Relaxed structures: F-43m AlP(110) on R-3 ZnSnF6(01-12)

5 cells of AlP(110) on 4 of ZnSnF6(01-12), with [001] along [01-1-1]; the film is strained by +3.5% and +0.4% in the plane and −0.7% along its normal. The learned potential PET-MAD placed the film on the substrate, for up to three pairs of terminations. DFT then relaxed up to 6 Å on each side of the interface, with the rest of the substrate held and the rest of the film rigid, and the same atoms of each slab alone.

The interface (50 Al, 120 F, 50 P, 20 Sn and 20 Zn atoms), relaxed in r2SCAN+rVV10:
260
Lattice="0 5.4848 0 -20.0002 0 0 0 0 50.4" pbc="T T F"
F -16.791 4.758 6.821
F -11.791 4.758 6.821
F -6.791 4.758 6.821
F -1.791 4.758 6.821
F -19.153 0.159 8.129
F -14.153 0.159 8.129
F -9.153 0.159 8.129
F -4.153 0.159 8.129
F -18.511 2.898 8.072
F -13.511 2.898 8.072
F -8.511 2.898 8.072
F -3.511 2.898 8.072
Sn -17.523 4.571 8.564
Sn -12.523 4.571 8.564
Sn -7.523 4.571 8.564
Sn -2.523 4.571 8.564
Zn -19.989 1.805 8.765
Zn -14.989 1.805 8.765
Zn -9.989 1.805 8.765
Zn -4.989 1.805 8.765
F -15.963 3.456 9.146
F -10.963 3.456 9.146
F -5.963 3.456 9.146
F -0.963 3.456 9.146
F -16.631 0.788 9.158
F -11.631 0.788 9.158
F -6.631 0.788 9.158
F -1.631 0.788 9.158
F -18.174 4.374 10.437
F -13.174 4.374 10.437
F -8.174 4.374 10.437
F -3.174 4.374 10.437
F -19.212 1.616 10.58
F -14.212 1.616 10.58
F -9.212 1.616 10.58
F -4.212 1.616 10.58
F -16.593 2.421 11.818
F -11.593 2.421 11.818
F -6.593 2.421 11.818
F -1.593 2.421 11.818
F -15.874 5.192 11.813
F -10.874 5.192 11.813
F -5.874 5.192 11.813
F -0.874 5.192 11.813
Sn -15 1.39 12.369
Sn -10 1.39 12.369
Sn -5 1.39 12.369
Sn 0 1.39 12.369
Zn -17.5 4.132 12.369
Zn -12.5 4.132 12.369
Zn -7.5 4.132 12.369
Zn -2.5 4.132 12.369
F -18.391 0.372 12.911
F -13.391 0.372 12.911
F -8.391 0.372 12.911
F -3.391 0.372 12.911
F -19.13 3.082 12.916
F -14.13 3.082 12.916
F -9.13 3.082 12.916
F -4.13 3.082 12.916
F -15.739 1.165 14.192
F -10.739 1.165 14.192
F -5.739 1.165 14.192
F -0.739 1.165 14.192
F -16.761 3.894 14.229
F -11.761 3.894 14.229
F -6.761 3.894 14.229
F -1.761 3.894 14.229
F -18.37 1.977 15.504
F -13.37 1.977 15.504
F -8.37 1.977 15.504
F -3.37 1.977 15.504
F -19.109 4.687 15.51
F -14.109 4.687 15.51
F -9.109 4.687 15.51
F -4.109 4.687 15.51
Zn -15 0.927 16.051
Zn -10 0.927 16.051
Zn -5 0.927 16.051
Zn 0 0.927 16.051
Sn -17.5 3.669 16.051
Sn -12.5 3.669 16.051
Sn -7.5 3.669 16.051
Sn -2.5 3.669 16.051
F -15.891 2.651 16.593
F -10.891 2.651 16.593
F -5.891 2.651 16.593
F -0.891 2.651 16.593
F -16.63 5.361 16.598
F -11.63 5.361 16.598
F -6.63 5.361 16.598
F -1.63 5.361 16.598
F -19.261 0.689 17.91
F -14.261 0.689 17.91
F -9.261 0.689 17.91
F -4.261 0.689 17.91
F -18.239 3.444 17.874
F -13.239 3.444 17.874
F -8.239 3.444 17.874
F -3.239 3.444 17.874
F -16.609 1.481 19.192
F -11.609 1.481 19.192
F -6.609 1.481 19.192
F -1.609 1.481 19.192
F -15.87 4.256 19.186
F -10.87 4.256 19.186
F -5.87 4.256 19.186
F -0.87 4.256 19.186
Zn -7.516 3.213 19.64
Zn -2.508 3.209 19.64
Zn -12.516 3.214 19.654
Sn -14.999 0.46 19.762
Sn -10.01 0.459 19.754
Sn -5.015 0.459 19.759
Sn 0.001 0.461 19.76
Zn -17.478 3.196 19.771
F -8.386 4.92 20.244
F -9.095 2.138 20.293
F -4.118 2.141 20.294
F -19.113 2.151 20.269
F -14.095 2.154 20.282
F -18.393 4.909 20.276
F -13.365 4.922 20.252
F -3.406 4.916 20.272
F -11.641 2.889 21.419
F -1.818 2.917 21.45
F -6.694 2.981 21.415
F -10.671 0.227 21.574
F -15.606 0.254 21.581
F -5.729 0.268 21.582
F -0.642 0.303 21.617
F -16.964 2.924 21.812
F -8.371 0.971 22.844
F -9.232 3.684 22.814
F -4.386 3.819 22.828
F -3.557 1.03 22.951
F -14.018 3.565 23.01
F -13.357 1.001 23.054
Sn -7.55 2.717 23.12
Sn -2.747 2.79 23.147
Sn -12.292 2.645 23.209
F -19.159 4.162 23.17
F -18.462 1.276 23.333
F -1.998 4.526 23.593
Sn -17.637 3.026 23.659
F -11.623 4.43 23.72
F -6.943 4.476 23.74
F -10.684 1.691 23.764
F -5.908 1.88 23.756
F -1.061 2.008 23.795
F -16.363 4.546 23.815
Zn -9.789 5.318 23.849
Zn -5.165 5.443 23.779
Zn -0.335 0.132 23.858
Zn -14.463 5.119 24.116
F -16.091 2.192 24.836
F -8.026 2.512 25.101
F -3.422 2.656 25.087
F -12.457 2.568 25.253
F -18.856 2.732 25.352
P -9.685 0.155 26.204
P -5.474 0.242 26.181
P -1.372 0.284 26.223
P -13.805 0.113 26.278
P -17.687 5.462 26.327
Al -7.618 1.397 26.441
Al -3.431 1.49 26.446
Al -15.847 1.354 26.468
Al -11.782 1.39 26.452
Al -19.393 1.525 26.596
Al -9.632 4.217 28.132
Al -5.542 4.282 28.104
Al -1.515 4.343 28.144
P -15.68 2.891 28.242
P -11.655 2.904 28.244
P -7.58 2.945 28.208
P -3.526 2.993 28.237
Al -13.7 4.184 28.195
Al -17.624 4.292 28.311
P -19.587 2.982 28.386
P -13.616 0.148 30.104
P -9.604 0.155 30.081
P -5.597 0.174 30.083
P -1.619 0.185 30.13
Al -7.596 1.523 30.13
Al -3.598 1.546 30.135
P -17.607 0.209 30.201
Al -19.629 1.504 30.2
Al -15.608 1.505 30.166
Al -11.614 1.493 30.157
P -19.608 2.926 32.058
P -15.608 2.926 32.058
P -11.608 2.926 32.058
P -7.608 2.926 32.058
P -3.608 2.926 32.058
Al -17.608 4.268 32.058
Al -13.608 4.268 32.058
Al -9.608 4.268 32.058
Al -5.608 4.268 32.058
Al -1.608 4.268 32.058
P -17.608 0.183 33.978
P -13.608 0.183 33.978
P -9.608 0.183 33.978
P -5.608 0.183 33.978
P -1.608 0.183 33.978
Al -19.608 1.525 33.977
Al -15.608 1.525 33.977
Al -11.608 1.525 33.977
Al -7.608 1.525 33.977
Al -3.608 1.525 33.977
P -19.608 2.926 35.897
P -15.608 2.926 35.897
P -11.608 2.926 35.897
P -7.608 2.926 35.897
P -3.608 2.926 35.897
Al -17.608 4.268 35.897
Al -13.608 4.268 35.897
Al -9.608 4.268 35.897
Al -5.608 4.268 35.897
Al -1.608 4.268 35.897
P -17.608 0.183 37.816
P -13.608 0.183 37.816
P -9.608 0.183 37.816
P -5.608 0.183 37.816
P -1.608 0.183 37.816
Al -19.608 1.525 37.816
Al -15.608 1.525 37.816
Al -11.608 1.525 37.816
Al -7.608 1.525 37.816
Al -3.608 1.525 37.816
P -19.608 2.903 39.745
P -15.608 2.903 39.745
P -11.608 2.903 39.745
P -7.608 2.903 39.745
P -3.608 2.903 39.745
Al -17.607 4.253 39.712
Al -13.607 4.253 39.712
Al -9.607 4.253 39.712
Al -5.607 4.253 39.712
Al -1.607 4.253 39.712
P -17.61 0.184 41.644
P -13.61 0.184 41.644
P -9.61 0.184 41.644
P -5.61 0.184 41.644
P -1.61 0.184 41.644
Al -19.609 1.521 41.718
Al -15.609 1.521 41.718
Al -11.609 1.521 41.718
Al -7.609 1.521 41.718
Al -3.609 1.521 41.718
Al -17.61 3.865 43.13
Al -13.61 3.865 43.13
Al -9.61 3.865 43.13
Al -5.61 3.865 43.13
Al -1.61 3.865 43.13
P -19.61 2.794 43.71
P -15.61 2.794 43.71
P -11.61 2.794 43.71
P -7.609 2.794 43.71
P -3.61 2.794 43.71

The strained slab of F-43m AlP(110) alone (50 Al and 50 P atoms), relaxed in r2SCAN+rVV10:
100
Lattice="0 5.4848 0 -20.0002 0 0 0 0 30.72" pbc="T T F"
P -17.697 0.051 6.586
P -13.697 0.052 6.587
P -9.697 0.052 6.586
P -5.697 0.051 6.586
P -1.697 0.052 6.586
Al -19.697 1.121 7.165
Al -15.697 1.121 7.165
Al -11.697 1.122 7.166
Al -7.697 1.121 7.166
Al -3.697 1.121 7.166
Al -17.694 4.262 8.576
Al -13.694 4.262 8.577
Al -9.692 4.262 8.577
Al -5.694 4.262 8.577
Al -1.693 4.262 8.577
P -19.695 2.925 8.653
P -15.694 2.925 8.653
P -11.694 2.926 8.653
P -7.694 2.924 8.654
P -3.694 2.926 8.654
P -17.693 0.157 10.551
P -13.693 0.157 10.552
P -9.694 0.157 10.551
P -5.692 0.156 10.551
P -1.693 0.157 10.552
Al -19.692 1.509 10.585
Al -15.692 1.509 10.585
Al -11.692 1.509 10.585
Al -7.692 1.508 10.586
Al -3.692 1.509 10.585
P -19.694 2.922 12.483
P -15.694 2.922 12.483
P -11.694 2.922 12.483
P -7.694 2.922 12.483
P -3.694 2.922 12.483
Al -17.694 4.264 12.483
Al -13.694 4.264 12.483
Al -9.694 4.264 12.483
Al -5.693 4.264 12.483
Al -1.693 4.264 12.483
P -17.694 0.179 14.402
P -13.694 0.179 14.402
P -9.694 0.179 14.402
P -5.694 0.179 14.402
P -1.694 0.179 14.402
Al -19.694 1.521 14.402
Al -15.694 1.521 14.402
Al -11.694 1.521 14.402
Al -7.693 1.521 14.402
Al -3.693 1.521 14.402
P -19.694 2.922 16.321
P -15.694 2.922 16.321
P -11.694 2.922 16.321
P -7.694 2.922 16.321
P -3.694 2.922 16.321
Al -17.694 4.264 16.321
Al -13.694 4.264 16.321
Al -9.694 4.264 16.321
Al -5.693 4.264 16.321
Al -1.693 4.264 16.321
P -17.694 0.179 18.241
P -13.694 0.179 18.241
P -9.694 0.179 18.241
P -5.694 0.179 18.241
P -1.694 0.179 18.241
Al -19.694 1.521 18.24
Al -15.694 1.521 18.24
Al -11.694 1.521 18.24
Al -7.693 1.521 18.24
Al -3.693 1.521 18.24
Al -17.692 4.249 20.137
Al -13.692 4.249 20.137
Al -9.692 4.249 20.137
Al -5.692 4.249 20.137
Al -1.692 4.249 20.137
P -19.693 2.899 20.17
P -15.693 2.899 20.17
P -11.693 2.899 20.17
P -7.693 2.899 20.17
P -3.693 2.899 20.17
P -17.696 0.18 22.068
P -13.696 0.18 22.068
P -9.696 0.18 22.068
P -5.696 0.18 22.068
P -1.696 0.18 22.068
Al -19.694 1.518 22.143
Al -15.694 1.518 22.143
Al -11.694 1.518 22.143
Al -7.694 1.518 22.143
Al -3.694 1.518 22.143
Al -17.696 3.861 23.555
Al -13.696 3.861 23.555
Al -9.696 3.861 23.555
Al -5.696 3.861 23.555
Al -1.696 3.861 23.555
P -19.695 2.79 24.134
P -15.695 2.79 24.134
P -11.695 2.79 24.134
P -7.695 2.79 24.134
P -3.695 2.79 24.134
